Relaxed point defects in AlTaO4 (C2/m)

Each is one defect in a periodic cell, named by the atoms that it adds and removes. Nearby atoms may have rearranged, and its site needn't be the most stable one. Unless it was free, the lattice is the bulk crystal's, which may come from another functional.

Be in place of one Al atom (Al15BeO64Ta16, charge +2, atomic moments summing to 0.9 μB), loosely relaxed in r2SCAN:
96
Lattice="1.9632 7.5566 -6.1511 1.9632 -7.5566 -6.1511 -10.1684 0 -6.1535" pbc="T T T"
Be -4.865 -0.544 -16.804
O -6.304 -0.183 -16.194
O -4.104 0.672 -15.747
O -4.089 0.113 -14.423
Al -3.917 -2.002 -14.295
O 0.141 0.024 -14.177
O -5.806 1.869 -14.161
O -5.832 -1.835 -14.108
Al -3.867 2.07 -14.103
Ta -6.405 -3.759 -13.967
Ta -6.476 0.016 -13.967
Ta -6.416 3.777 -13.973
O -3.795 -1.881 -12.487
O 2.244 -0.007 -12.488
O -3.712 2 -12.387
O -6.622 -3.745 -12.155
O -0.491 -1.864 -12.155
O -6.564 0.051 -12.165
O -6.535 3.757 -12.167
O -0.489 1.89 -12.142
Ta -3.773 -5.612 -10.696
Ta -3.957 -1.882 -10.676
Ta 2.076 -0.013 -10.696
Ta -3.946 5.688 -10.67
Ta -3.923 1.916 -10.582
O -4.632 -3.832 -10.525
O 1.592 -1.888 -10.484
O -4.416 0.009 -10.516
O 1.626 1.885 -10.478
Al -6.503 -3.467 -10.405
Al -6.398 3.76 -10.357
O -4.464 3.796 -10.442
Al -0.345 -1.896 -10.344
Al -6.412 0.069 -10.348
Al -0.328 1.894 -10.321
O -2.054 -5.545 -10.093
O -8.236 -3.784 -10.073
O 0.061 -3.774 -10.106
O -2.176 -1.939 -10.088
O -6.051 -1.771 -10.122
O 0.028 0.004 -10.108
O -6.034 1.893 -10.093
O 0.038 3.779 -10.108
O -2.159 5.644 -10.074
O -6.053 5.687 -10.107
O -8.216 0.017 -10.045
O -2.134 1.905 -10.032
O -8.208 3.808 -10.05
O -4.091 -5.57 -8.486
O -6.278 -3.788 -8.486
O 1.982 -3.737 -8.403
O -4.108 -1.903 -8.44
O -0.239 -1.879 -8.368
O 1.936 0.032 -8.37
O -4.081 1.89 -8.401
O -6.283 3.763 -8.368
O 1.973 3.764 -8.4
O -4.096 5.689 -8.431
O -0.226 5.679 -8.365
O -0.216 -5.656 -8.34
O -6.282 0.028 -8.325
O -0.219 1.895 -8.345
Al 0.155 -3.755 -8.137
Al -5.907 -1.827 -8.117
Al 0.11 0.004 -8.124
Al -5.907 1.893 -8.125
Al 0.146 3.788 -8.129
O -1.797 -3.768 -7.978
O -7.847 -1.904 -8.007
O -1.822 0.001 -8.001
O -1.802 3.792 -7.975
O -7.878 1.903 -7.915
Ta -2.28 -5.648 -7.781
Ta -2.311 -1.883 -7.795
Ta -8.373 0 -7.783
Ta -2.282 1.901 -7.777
Ta -2.295 5.681 -7.805
O 0.294 -3.764 -6.331
O -5.776 -1.933 -6.326
O 0.285 -0.005 -6.317
O -5.67 1.974 -6.34
O 0.314 3.796 -6.324
O -2.454 -1.878 -5.996
O -8.563 -0.109 -5.976
O -2.398 1.887 -5.979
Ta 0.122 -3.776 -4.537
Ta 0.163 -0.002 -4.515
Ta 0.164 3.793 -4.525
O -6.14 0.083 -4.398
O -0.345 -1.889 -4.321
O -0.302 1.9 -4.309
Al -2.301 -1.88 -4.187
Al -2.211 1.905 -4.177
O -1.913 0.016 -3.953
O 0.015 -0.002 -2.242
Al -1.811 0.004 -1.995

Be in place of one Al atom (Al31BeO128Ta32, charge -1), loosely relaxed in r2SCAN:
192
Lattice="12.1316 7.5566 0.0024 -12.1316 7.5566 -0.0024 8.2052 0 12.3046" pbc="T T T"
O 1.651 3.773 0.163
O -4.421 5.674 0.167
O 7.735 5.673 0.164
O 1.655 7.558 0.166
O -10.505 7.712 0.155
O -4.407 9.452 0.163
O 7.719 9.45 0.164
O 1.677 11.308 0.174
Be 1.387 0.581 1.625
Ta -1.817 3.789 1.64
Ta 4.26 5.655 1.641
Ta -1.817 7.559 1.641
Ta 10.33 7.571 1.649
Ta -7.869 9.427 1.632
Ta 4.274 9.431 1.637
Ta -1.787 11.337 1.643
Ta -7.938 5.694 1.658
O 3.73 3.788 1.845
O -2.326 5.674 1.826
O 9.85 5.673 1.828
O 3.751 7.538 1.836
O -8.119 7.576 1.835
O -2.31 9.449 1.825
O 9.809 9.458 1.819
O 3.809 11.281 1.84
Al 1.808 3.795 1.984
Al -4.297 5.665 1.981
Al 7.884 5.67 1.977
Al 1.806 7.553 1.982
Al 7.874 9.448 1.979
Al -4.262 9.462 1.976
Al 1.851 11.322 1.996
O 2.145 1.882 2.184
O -3.897 3.78 2.203
O -0.023 3.785 2.238
O 2.166 5.673 2.205
O 6.058 5.662 2.247
O -3.906 7.565 2.197
O -0.022 7.552 2.244
O 8.246 7.557 2.2
O 12.13 7.718 2.22
O 2.184 9.425 2.212
O -6.073 9.527 2.248
O -3.876 11.345 2.2
O 0.003 11.308 2.238
O 2.25 13.135 2.228
O -6.102 5.61 2.277
O 6.064 9.421 2.258
O 4.103 1.902 3.9
O -1.953 3.789 3.903
O 1.914 3.778 3.942
O -4.136 5.673 3.947
O 4.118 5.669 3.915
O -1.958 7.558 3.904
O 10.202 7.55 3.878
O 4.123 9.416 3.922
O -4.14 9.452 3.948
O -1.94 11.323 3.899
O 4.112 13.242 3.949
O 8.004 5.669 3.95
O 1.92 7.549 3.959
O 8.005 9.446 3.955
O 1.92 11.314 3.975
Al 2.278 13.283 4.123
Al 2.281 1.839 4.174
Al 8.37 3.78 4.175
Al 2.292 5.663 4.178
Al -3.782 7.561 4.17
Al 8.389 7.557 4.174
O 14.035 7.569 4.168
Al 2.297 9.438 4.18
Al 8.358 11.34 4.179
O 0.327 1.91 4.333
O 6.42 3.786 4.336
O 0.341 5.67 4.322
O -5.728 7.567 4.31
O 6.431 7.554 4.33
O 0.34 9.432 4.328
O 6.415 11.328 4.342
O 0.314 13.217 4.268
Ta 5.896 1.897 4.499
Ta -0.16 3.782 4.518
Ta 5.913 5.672 4.512
Ta -0.164 7.555 4.515
Ta 12.02 7.559 4.515
Ta 5.915 9.442 4.515
Ta -0.14 11.333 4.508
Ta 5.901 13.225 4.498
O 2.45 1.96 5.995
O 8.516 3.784 5.987
O 2.433 5.664 5.994
O -3.629 7.562 5.983
O 8.524 7.559 5.989
O 2.443 9.432 5.993
O 8.516 11.339 5.993
O 2.412 13.176 5.975
O 5.761 1.897 6.31
O -0.305 3.797 6.326
O 5.763 5.677 6.319
O -0.308 7.551 6.323
O 11.813 7.556 6.317
O 5.77 9.438 6.323
O -0.294 11.342 6.315
O 5.782 13.231 6.315
Ta 2.293 1.902 7.788
Ta 8.361 3.786 7.79
Ta 2.287 5.672 7.798
Ta -3.775 7.563 7.787
Ta 8.365 7.561 7.791
Ta 2.295 9.449 7.794
Ta 8.362 11.34 7.795
Ta 2.292 13.224 7.768
O 7.859 1.897 7.98
O 1.788 3.79 8.007
O 7.859 5.674 7.983
O 1.791 7.56 7.993
O 13.932 7.564 7.962
O 7.865 9.449 7.988
O 1.797 11.334 7.994
O 7.864 13.23 7.989
Al 5.905 1.897 8.12
Al -0.161 3.787 8.134
Al 5.905 5.674 8.127
Al -0.16 7.561 8.132
Al 11.976 7.561 8.119
Al 5.911 9.449 8.129
Al -0.155 11.343 8.122
Al 5.907 13.229 8.119
O -5.856 7.564 8.35
O 4.086 1.897 8.397
O 6.275 3.786 8.353
O 10.152 3.794 8.391
O 0.203 5.676 8.37
O 4.082 5.674 8.399
O 12.347 5.673 8.351
O -1.983 7.568 8.396
O 6.278 7.561 8.358
O 10.152 7.559 8.399
O 0.211 9.45 8.353
O 4.089 9.449 8.4
O 12.342 9.452 8.356
O 6.279 11.338 8.357
O 10.151 11.345 8.403
O 4.085 13.228 8.388
O 6.025 1.897 10.099
O 8.215 3.787 10.057
O 12.091 3.79 10.094
O 2.145 5.678 10.072
O 6.023 5.673 10.101
O 14.284 5.675 10.063
O -3.918 7.568 10.053
O -0.047 7.566 10.108
O 8.217 7.558 10.062
O 12.093 7.558 10.094
O 2.151 9.447 10.063
O 6.027 9.449 10.103
O 14.282 9.452 10.061
O 8.218 11.337 10.066
O 12.084 11.34 10.108
O 6.027 13.231 10.097
Al 6.392 3.785 10.328
Al 12.464 5.673 10.327
Al 6.395 7.559 10.33
Al 18.524 7.564 10.331
Al 12.46 9.447 10.33
Al 0.327 9.459 10.325
Al 6.396 11.341 10.33
Al 0.319 5.673 10.35
O -1.627 9.462 10.433
O 4.439 3.786 10.473
O -1.646 5.683 10.499
O 10.509 5.673 10.473
O 4.442 7.561 10.474
O 16.573 7.563 10.471
O 10.507 9.448 10.468
O 4.443 11.339 10.47
Ta 10.008 3.786 10.664
Ta 3.937 5.673 10.67
Ta 16.075 5.673 10.662
Ta -2.126 7.576 10.663
Ta 10.01 7.562 10.667
Ta 3.944 9.451 10.665
Ta 16.073 9.451 10.666
Ta 10.009 11.338 10.68
O 6.535 3.789 12.137
O 0.426 5.648 12.146
O 12.607 5.662 12.138
O 6.536 7.557 12.139
O 18.67 7.57 12.14
O 12.614 9.415 12.132
O 0.458 9.486 12.126
O 6.543 11.336 12.138

Be in place of one Al atom (Al31BeO128Ta32, charge +1), relaxed in r2SCAN:
192
Lattice="12.1316 7.5566 0.0024 -12.1316 7.5566 -0.0024 8.2052 0 12.3046" pbc="T T T"
O 1.568 3.777 0.162
O -4.391 5.68 0.164
O 7.705 5.67 0.159
O -10.477 7.536 0.189
O 1.658 7.578 0.16
O -4.368 9.451 0.163
O 7.738 9.45 0.177
O 1.657 11.361 0.158
Ta -1.842 3.769 1.623
Ta 4.234 5.628 1.643
Ta -7.828 5.672 1.612
Ta 10.297 7.536 1.623
Ta -1.801 7.558 1.636
Ta -7.743 9.42 1.637
Ta 4.264 9.449 1.639
Ta -1.786 11.348 1.633
O -7.864 7.562 1.744
Be 1.453 14.728 1.701
O 3.547 3.701 1.817
O -2.3 5.667 1.833
O 9.794 5.661 1.819
O 3.782 7.535 1.819
O 9.832 9.434 1.842
O -2.271 9.456 1.842
O 3.741 11.322 1.841
Al 1.699 4.058 1.917
Al -4.251 5.665 1.973
Al 7.855 5.654 1.967
Al 1.807 7.615 1.966
Al 7.867 9.44 1.984
Al -4.2 9.466 1.97
Al 1.828 11.344 1.955
O -3.88 3.772 2.204
O -0.04 3.776 2.245
O -6.048 5.542 2.249
O 6.024 5.596 2.232
O 2.138 5.762 2.203
O -3.882 7.568 2.2
O -0.011 7.574 2.249
O 8.224 7.55 2.201
O 2.172 9.45 2.201
O 6.05 9.458 2.246
O -6.005 9.604 2.218
O -3.86 11.338 2.208
O 0.007 11.387 2.246
O 2.203 13.307 2.191
O 12.069 7.372 2.256
O 2.104 0.902 2.688
O 1.902 3.767 3.849
O 4.131 1.991 3.87
O -1.961 3.774 3.913
O 4.092 5.634 3.89
O -4.132 5.674 3.949
O 7.97 5.674 3.944
O -1.947 7.561 3.911
O 10.151 7.575 3.927
O 4.11 9.445 3.905
O 7.98 9.441 3.95
O 1.945 11.349 3.931
O -1.928 11.386 3.91
O 4.137 13.22 3.884
O 1.925 7.583 3.963
O 14.214 7.701 4.022
O -4.131 9.456 3.956
Al 2.343 13.185 4.131
Al 8.377 3.796 4.181
Al 2.288 5.719 4.202
Al -3.769 7.562 4.173
Al 8.326 7.557 4.176
Al 2.295 9.462 4.181
Al 8.35 11.331 4.186
Al 2.341 2.027 4.302
O 0.351 5.675 4.318
O -5.736 7.573 4.273
O 6.38 7.552 4.304
O 0.334 9.481 4.322
O 6.413 11.331 4.346
O 0.425 13.285 4.327
O 0.355 1.9 4.353
O 6.427 3.789 4.351
Ta 5.928 1.906 4.527
Ta -0.187 3.792 4.516
Ta 5.893 5.666 4.515
Ta -0.159 7.583 4.516
Ta 11.925 7.584 4.495
Ta 5.899 9.45 4.516
Ta -0.138 11.38 4.505
Ta 5.925 13.227 4.5
O 2.463 13.306 5.948
O 2.49 1.994 6.047
O 8.525 3.789 5.986
O 2.432 5.644 5.991
O -3.638 7.566 5.983
O 8.481 7.556 5.982
O 2.437 9.472 5.986
O 8.512 11.337 5.988
O 5.751 1.886 6.32
O -0.301 3.796 6.319
O 5.745 5.676 6.314
O -0.302 7.574 6.317
O 11.815 7.565 6.3
O 5.756 9.437 6.318
O -0.296 11.38 6.306
O 5.772 13.248 6.304
Ta 8.361 3.786 7.788
Ta 2.292 5.684 7.804
Ta -3.764 7.565 7.791
Ta 8.355 7.564 7.788
Ta 2.298 9.465 7.791
Ta 8.358 11.344 7.79
Ta 2.299 13.249 7.762
Ta 2.297 1.916 7.852
O 7.86 1.899 7.978
O 1.786 3.799 8.018
O 7.854 5.673 7.976
O 1.796 7.574 7.973
O 13.922 7.58 7.963
O 7.86 9.453 7.981
O 1.801 11.363 7.954
O 7.863 13.235 7.981
Al 5.914 1.895 8.137
Al -0.163 3.793 8.134
Al 5.906 5.676 8.127
Al -0.156 7.577 8.133
Al 11.969 7.569 8.123
Al 5.91 9.453 8.126
Al -0.154 11.356 8.12
Al 5.91 13.235 8.118
O 6.274 3.784 8.349
O 12.346 5.688 8.343
O 6.276 11.345 8.346
O 4.095 1.895 8.422
O 10.154 3.787 8.403
O 0.208 5.688 8.355
O 4.086 5.676 8.396
O -5.849 7.567 8.352
O -1.975 7.58 8.404
O 6.276 7.563 8.353
O 10.151 7.563 8.393
O 0.216 9.467 8.352
O 4.089 9.458 8.394
O 12.339 9.455 8.36
O 10.151 11.347 8.396
O 4.084 13.242 8.381
O 8.214 3.787 10.047
O 14.281 5.689 10.044
O 6.03 1.896 10.109
O 12.089 3.796 10.089
O 2.153 5.69 10.054
O 6.025 5.673 10.1
O -3.906 7.569 10.062
O -0.037 7.578 10.118
O 8.215 7.561 10.055
O 12.09 7.563 10.106
O 2.158 9.466 10.051
O 6.029 9.455 10.098
O 14.283 9.454 10.071
O 8.215 11.346 10.054
O 12.085 11.342 10.094
O 6.022 13.233 10.093
Al 6.391 3.787 10.319
Al 0.328 5.675 10.319
Al 12.462 5.676 10.322
Al 6.394 7.564 10.325
Al 18.532 7.56 10.323
Al 0.34 9.471 10.33
Al 12.453 9.457 10.335
Al 6.394 11.347 10.321
O 4.441 3.785 10.474
O -1.623 5.682 10.464
O 10.506 5.674 10.488
O 4.446 7.565 10.468
O 16.577 7.564 10.479
O -1.615 9.461 10.506
O 10.503 9.457 10.475
O 4.444 11.346 10.468
Ta 10.002 3.788 10.651
Ta 3.944 5.678 10.664
Ta 16.07 5.675 10.659
Ta -2.117 7.567 10.68
Ta 10.005 7.57 10.659
Ta 3.951 9.455 10.66
Ta 16.084 9.453 10.679
Ta 10.007 11.35 10.657
O 6.531 3.778 12.131
O 0.477 5.6 12.113
O 12.592 5.622 12.147
O 18.677 7.55 12.132
O 6.547 7.559 12.138
O 0.52 9.531 12.136
O 12.606 9.451 12.141
O 6.55 11.345 12.134

Fe in place of one Al atom (Al15FeO64Ta16, charge -1, atomic moments summing to 3.9 μB), loosely relaxed in r2SCAN:
96
Lattice="1.9632 7.5566 -6.1511 1.9632 -7.5566 -6.1511 -10.1684 0 -6.1535" pbc="T T T"
Fe -4.416 0 -16.574
O -6.353 -0.001 -16.185
O -4.314 -0.001 -14.393
Al -3.948 -1.88 -14.278
Al -3.948 1.879 -14.278
O 0.16 -0.001 -14.152
O -5.901 -1.901 -14.146
O -5.901 1.9 -14.146
Ta -6.389 0 -13.977
Ta -6.386 -3.783 -13.94
Ta -6.386 3.782 -13.94
O -3.791 -1.907 -12.467
O 2.26 -0.001 -12.487
O -3.791 1.906 -12.467
O -6.536 -0.001 -12.165
O -6.524 -3.783 -12.134
O -0.47 -1.886 -12.137
O -0.47 1.884 -12.137
O -6.524 3.781 -12.134
Ta -3.964 -5.663 -10.651
Ta -3.931 -1.881 -10.668
Ta 2.085 -0.001 -10.674
Ta -3.931 1.879 -10.668
Ta -3.964 5.661 -10.651
O -4.406 -3.737 -10.458
O 1.609 -1.904 -10.47
O -4.451 -0.001 -10.481
O 1.61 1.902 -10.47
O -4.406 3.735 -10.458
Al -6.392 -0.001 -10.361
Al -6.375 -3.746 -10.317
Al -0.329 -1.896 -10.328
Al -0.329 1.894 -10.328
Al -6.375 3.745 -10.317
O -5.963 -5.564 -10.051
O -8.208 -3.772 -10.066
O 0.038 -3.778 -10.099
O -6.027 -1.881 -10.109
O -8.228 -0.001 -10.129
O 0.018 -0.001 -10.098
O -6.027 1.88 -10.109
O -8.208 3.77 -10.066
O 0.038 3.777 -10.099
O -5.963 5.563 -10.051
O -2.155 -5.6 -10.038
O -2.142 -1.878 -10.05
O -2.142 1.877 -10.05
O -2.155 5.598 -10.039
O -4.082 -5.655 -8.363
O -0.207 -5.668 -8.359
O 1.983 -3.784 -8.398
O -4.09 -1.868 -8.386
O -0.213 -1.892 -8.351
O -6.284 -0.001 -8.381
O 1.955 -0.001 -8.383
O -4.09 1.867 -8.386
O -0.213 1.891 -8.351
O 1.983 3.783 -8.398
O -4.082 5.653 -8.363
O -0.207 5.666 -8.359
O -6.28 -3.752 -8.325
O -6.28 3.751 -8.326
Al 0.161 -3.778 -8.125
Al -5.915 -1.878 -8.122
Al 0.15 -0.001 -8.14
Al -5.915 1.876 -8.121
Al 0.162 3.777 -8.125
O -1.787 -3.772 -7.962
O -7.874 -1.892 -8.027
O -1.801 -0.001 -7.983
O -7.874 1.89 -8.026
O -1.787 3.771 -7.962
Ta -8.379 -0.001 -7.895
Ta -2.293 -5.665 -7.796
Ta -2.298 -1.887 -7.791
Ta -2.298 1.887 -7.791
Ta -2.293 5.665 -7.797
O 0.316 -3.781 -6.315
O -5.801 -1.877 -6.313
O 0.265 0 -6.335
O -5.801 1.876 -6.313
O 0.316 3.78 -6.315
O -8.604 -0.002 -6.132
O -2.454 -1.887 -5.986
O -2.454 1.886 -5.986
Ta 0.166 -3.78 -4.507
Ta 0.128 -0.001 -4.534
Ta 0.166 3.778 -4.507
O -0.354 -1.893 -4.338
O -0.354 1.892 -4.338
Al -2.312 -1.901 -4.177
O -6.188 -0.001 -4.25
Al -2.312 1.9 -4.177
O -1.954 -0.001 -3.97
O -0.014 -0.001 -2.317
Al -1.818 -0.001 -1.988

Fe in place of one Al atom (Al15FeO64Ta16, charge +3), loosely relaxed in r2SCAN:
96
Lattice="1.9632 7.5566 -6.1511 1.9632 -7.5566 -6.1511 -10.1684 0 -6.1535" pbc="T T T"
Fe -4.415 -0.001 -16.522
O -6.206 0 -16.219
O -4.292 -0.002 -14.538
Al -3.934 -1.914 -14.246
Al -3.933 1.912 -14.246
O -5.887 -1.88 -14.13
O 0.167 -0.001 -14.138
O -5.886 1.878 -14.132
Ta -6.416 -3.766 -13.95
Ta -6.414 -0.001 -13.925
Ta -6.416 3.764 -13.949
O -3.797 -1.895 -12.459
O 2.271 -0.001 -12.476
O -3.798 1.893 -12.459
O -6.566 -3.777 -12.139
O -0.476 -1.893 -12.14
O -6.57 0 -12.128
O -0.476 1.89 -12.14
O -6.565 3.773 -12.139
Ta -3.908 -5.637 -10.656
Ta -3.934 -1.885 -10.65
Ta 2.095 -0.001 -10.682
Ta -3.934 1.882 -10.651
Ta -3.908 5.635 -10.655
O -4.502 -3.796 -10.484
O 1.638 -1.886 -10.484
O -4.435 -0.001 -10.485
O 1.639 1.884 -10.483
O -4.501 3.793 -10.483
Al -6.437 -3.664 -10.347
Al -0.331 -1.899 -10.331
Al -6.387 -0.001 -10.325
Al -0.332 1.897 -10.331
Al -6.435 3.662 -10.347
O -6.032 -5.762 -10.075
O -2.138 -5.67 -10.075
O 0.049 -3.78 -10.112
O -6.039 -1.861 -10.097
O -2.151 -1.9 -10.067
O 0.055 -0.001 -10.128
O -6.039 1.859 -10.096
O -2.151 1.899 -10.067
O 0.049 3.777 -10.112
O -2.137 5.668 -10.074
O -6.033 5.759 -10.075
O -8.222 -3.754 -10.041
O -8.223 -0.001 -9.997
O -8.222 3.754 -10.041
O -4.092 -5.687 -8.43
O -0.218 -5.67 -8.359
O -6.28 -3.783 -8.386
O 1.975 -3.768 -8.401
O -4.084 -1.895 -8.412
O -0.213 -1.886 -8.365
O -6.275 -0.001 -8.354
O 1.995 -0.001 -8.42
O -4.084 1.891 -8.412
O -0.213 1.884 -8.365
O -6.28 3.781 -8.385
O 1.975 3.764 -8.4
O -4.091 5.683 -8.43
O -0.219 5.668 -8.359
Al 0.153 -3.774 -8.132
Al -5.89 -1.88 -8.118
Al 0.157 -0.001 -8.137
Al -5.889 1.878 -8.117
Al 0.153 3.771 -8.132
O -1.797 -3.781 -7.99
O -1.788 -0.001 -7.987
O -1.798 3.779 -7.989
O -7.865 -1.878 -7.914
Ta -8.359 -0.001 -7.894
O -7.865 1.875 -7.912
Ta -2.288 -5.667 -7.786
Ta -2.288 -1.89 -7.792
Ta -2.288 1.887 -7.792
Ta -2.288 5.666 -7.786
O 0.304 -3.779 -6.324
O -5.752 -1.875 -6.312
O 0.337 -0.001 -6.327
O -5.751 1.873 -6.312
O 0.303 3.778 -6.324
O -2.43 -1.887 -5.991
O -2.43 1.885 -5.991
O -8.554 -0.001 -5.93
Ta 0.152 -3.775 -4.525
Ta 0.146 -0.001 -4.537
Ta 0.152 3.773 -4.525
O -6.449 -0.001 -4.368
O -0.33 -1.886 -4.324
O -0.329 1.884 -4.325
Al -2.278 -1.895 -4.187
Al -2.278 1.893 -4.187
O -1.905 -0.001 -3.963
O 0.014 -0.002 -2.223
Al -1.82 -0.001 -1.991

Fe in place of one Al atom (Al15FeO64Ta16, charge -2, atomic moments summing to 3.1 μB), loosely relaxed in r2SCAN:
96
Lattice="1.9632 7.5566 -6.1511 1.9632 -7.5566 -6.1511 -10.1684 0 -6.1535" pbc="T T T"
Fe -4.226 -0.001 -16.574
O -6.305 0.002 -16.196
O -4.298 -0.001 -14.383
Al -3.963 -1.888 -14.281
Al -3.962 1.889 -14.28
O -5.899 -1.903 -14.156
O 0.155 0 -14.15
O -5.897 1.903 -14.158
Ta -6.365 0.002 -13.992
Ta -6.388 -3.788 -13.939
Ta -6.388 3.791 -13.94
O -3.797 -1.906 -12.468
O 2.268 -0.001 -12.485
O -3.796 1.906 -12.468
O -0.469 -1.888 -12.152
O -6.527 0 -12.175
O -6.536 -3.755 -12.131
O -0.47 1.886 -12.15
O -6.538 3.753 -12.132
Ta -4.002 -5.66 -10.654
Ta -3.929 -1.874 -10.667
Ta 2.131 -0.002 -10.666
Ta -3.929 1.876 -10.667
Ta -4.019 5.666 -10.655
O 1.623 -1.899 -10.475
O -4.459 0.001 -10.474
O 1.621 1.896 -10.475
O -4.413 -3.704 -10.439
Al -6.404 0 -10.366
O -4.414 3.704 -10.44
Al -6.382 -3.723 -10.319
Al -0.322 -1.883 -10.341
Al -0.323 1.881 -10.339
Al -6.383 3.722 -10.32
O -5.985 -5.528 -10.055
O -8.216 -3.76 -10.07
O 0.036 -3.768 -10.101
O -6.039 -1.867 -10.105
O -8.239 -0.002 -10.143
O 0.028 -0.001 -10.1
O -6.039 1.867 -10.105
O -8.217 3.755 -10.067
O 0.034 3.766 -10.102
O -2.162 -5.549 -10.013
O -2.137 -1.865 -10.049
O -2.138 1.864 -10.048
O -5.993 5.523 -10.05
O -2.17 5.552 -10.014
O -4.1 -5.656 -8.362
O -0.209 -5.663 -8.355
O 1.977 -3.783 -8.402
O -4.093 -1.854 -8.378
O -0.208 -1.888 -8.352
O -6.29 0.002 -8.376
O 1.97 0.001 -8.396
O -4.092 1.855 -8.377
O -0.208 1.887 -8.352
O 1.975 3.783 -8.404
O -4.102 5.658 -8.363
O -0.212 5.66 -8.357
O -6.284 -3.745 -8.323
O -6.286 3.743 -8.322
Al 0.16 -3.773 -8.124
Al -5.927 -1.873 -8.118
Al 0.163 -0.001 -8.144
Al -5.925 1.874 -8.118
Al 0.159 3.771 -8.125
O -7.886 -1.9 -8.035
O -1.793 -0.001 -7.981
O -7.884 1.899 -8.026
O -1.787 -3.762 -7.948
Ta -8.381 0.003 -7.884
O -1.788 3.76 -7.948
Ta -2.301 -5.662 -7.82
Ta -2.3 -1.883 -7.79
Ta -2.299 1.882 -7.789
Ta -2.304 5.662 -7.824
O 0.316 -3.774 -6.314
O -5.827 -1.907 -6.317
O 0.267 -0.001 -6.336
O -5.826 1.91 -6.318
O 0.317 3.772 -6.315
O -8.522 -0.037 -6.113
O -2.466 -1.879 -5.985
O -2.464 1.877 -5.984
Ta 0.159 -3.778 -4.505
Ta 0.117 -0.004 -4.531
Ta 0.159 3.774 -4.505
O -0.372 -1.894 -4.339
O -6.007 0.005 -4.254
O -0.368 1.89 -4.336
Al -2.341 -1.906 -4.173
Al -2.335 1.904 -4.172
O -1.972 -0.001 -3.964
O -0.026 -0.007 -2.313
Al -1.823 -0.002 -1.986
